Relaxed structures from a DFT study of an interstitial O2 molecule in amorphous InGaZnO4 (cooled at 3 K/ps)

They can include metastable forms and reference structures, such as a clean host or a free molecule. Learned potentials proposed many of the starting structures, and made any amorphous part.

A periodic cell (Ga24In24O98Zn24, charge -2), relaxed in HSE06:
170
Lattice="12.8569 0 0 0 12.8569 0 0 0 12.8569" pbc="T T T"
Ga 9.593 7.371 0.167
Ga 2.506 1.291 0.345
In 7.788 2.862 0.262
O 9.667 9.165 0.271
O 3.846 12.751 0.253
Zn 2.413 11.255 0.527
O 1.141 12.802 0.492
Zn 10.149 0.019 0.565
O 6.601 9.236 0.691
O 6.332 4.477 0.764
Zn 12.763 6.867 0.766
O 3.819 7.175 0.843
O 10.898 6.308 0.912
Ga 4.556 4.119 0.994
O 8.003 6.823 1.038
Zn 4.359 9.029 0.985
Zn 0.227 3.618 1.116
O 0.011 8.758 1.101
Zn 7.417 11.045 1.231
O 4.008 2.321 1.367
O 1.003 5.375 1.355
In 10.993 10.145 1.511
O 1.425 2.208 1.747
O 9.049 3.809 1.668
In 5.142 0.506 1.811
O 6.888 1.649 1.788
O 9.208 11.624 1.783
O 11.201 0.877 1.989
O 2.778 10.188 2.117
Ga 6.799 8.102 2.19
Zn 10.306 2.515 2.285
In 0.271 0.321 2.363
O 5.947 11.574 2.352
In 7.749 5.195 2.459
O 3.816 4.721 2.569
Ga 10.943 5.517 2.598
O 12.661 11.088 2.643
O 11.727 3.833 2.75
O 5.032 8.748 2.823
In 1.135 9.18 2.775
In 4.159 6.795 3.037
In 2.839 2.923 3.148
Ga 1.204 5.808 3.074
O 6.29 6.517 3.118
O 2.147 7.344 3.319
O 8.01 8.93 3.269
O 10.767 9.298 3.42
In 4.38 10.73 3.442
Zn 9.461 12.623 3.419
O 3.646 12.766 3.414
Ga 7.347 2.196 3.452
O 12.346 6.464 3.45
O 9.489 5.972 3.64
O 9.097 1.713 3.777
O 6.975 3.908 3.924
Zn 9.558 7.963 4.068
O 1.508 4.298 4.158
O 0.827 1.254 4.257
O 6.303 1.189 4.581
Zn 12.576 3.5 4.572
In 11.783 10.61 4.604
Ga 7.59 9.986 4.672
O 0.487 9.102 4.845
O 8.349 11.679 4.825
O 10.949 12.51 4.774
O 3.579 2.347 5.024
Zn 6.107 5.316 4.998
O 5.856 10.591 5.047
In 2.609 0.322 5.135
O 4.252 6.036 5.138
O 0.815 11.779 5.233
In 12.542 7.136 5.431
O 3.27 10.42 5.355
Ga 12.424 0.513 5.533
Zn 9.651 2.249 5.501
Zn 2.621 5.05 5.572
Ga 5.301 2.246 5.719
O 11.687 2.243 5.728
Zn 9.759 5.611 5.677
O 10.557 7.458 5.797
O 11.89 4.996 5.853
Ga 1.553 10.248 5.91
In 6.573 12.325 5.92
O 8.25 8.934 6.032
O 7.605 6.112 6.154
O 5.468 8.193 6.166
O 1.354 6.418 6.251
Zn 9.668 12.087 6.433
O 5.775 3.842 6.498
O 9.422 3.891 6.505
Ga 4.583 9.762 6.521
O 10.976 10.553 6.706
Ga 4.198 6.847 6.877
Ga 7.056 7.727 6.928
Zn 9.952 8.905 7.022
O 5.718 0.989 7.051
O 9.607 1.152 7.144
O 2.775 0.189 7.182
O 12.123 4.655 7.242
O 12.412 0.038 7.345
O 3.21 8.403 7.257
In 7.689 4.49 7.512
O 3.183 5.129 7.5
O 7.963 11.839 7.503
O 0.817 10.034 7.585
O 5.235 11.019 7.675
In 11.202 2.707 7.779
Ga 12.192 11.193 8.046
Zn 4.58 3.836 8.059
In 1.138 5.376 8.104
O 5.543 6.449 8.121
Zn 1.228 0.801 8.17
In 7.916 0.949 8.384
Ga 1.787 8.621 8.393
In 4.433 0.274 8.581
O 0.284 2.439 8.614
O 7.418 8.451 8.6
O 7.349 2.884 8.702
O 0.669 7.286 8.834
O 10.218 8.321 8.819
O 3.823 2.292 8.98
O 8.658 5.668 8.953
In 6.936 10.64 8.974
Ga 8.738 7.418 9.421
Zn 11.757 7.494 9.615
O 6.37 12.762 9.569
O 10.412 2.961 9.712
O 2.594 9.555 9.701
O 11.575 11.075 9.74
O 1.103 12.484 9.732
Ga 5.19 6.315 9.911
O 1.502 4.548 10.042
O 5.137 4.462 9.982
O 8.817 0.495 10.249
Zn 9.798 4.745 10.307
O 11.546 5.672 10.253
Ga 2.279 11.23 10.271
Zn 6.808 3.471 10.419
O 3.85 12.144 10.364
In 3.348 3.458 10.627
O 3.622 7.025 10.623
O 5.689 9.964 10.58
O 8.369 10.251 10.553
In 0.311 2.524 10.656
Zn 4.071 8.905 10.749
Ga 10.091 1.621 10.925
In 10.318 9.942 11.037
Ga 7.194 0.391 11.183
Ga 0.22 5.385 11.178
O 6.274 7.019 11.188
O 11.814 1.108 11.281
O 8.876 7.42 11.286
O 11.736 8.48 11.271
In 12.643 12.108 11.377
O 8.245 4.322 11.52
O 2.154 2.075 11.587
In 7.207 8.881 11.618
O 6.508 2.015 11.668
Ga 4.929 11.492 11.743
O 1.279 10.655 11.782
O 1.155 6.823 11.968
Zn 0.553 8.903 11.985
O 12.618 3.878 12.14
Zn 7.201 5.785 12.301
Ga 2.993 6.402 12.291
O 3.533 4.622 12.385
O 3.857 10.104 12.373
O 6.578 12.035 12.413
O 9.368 1.571 12.618
O 11.106 11.369 12.562
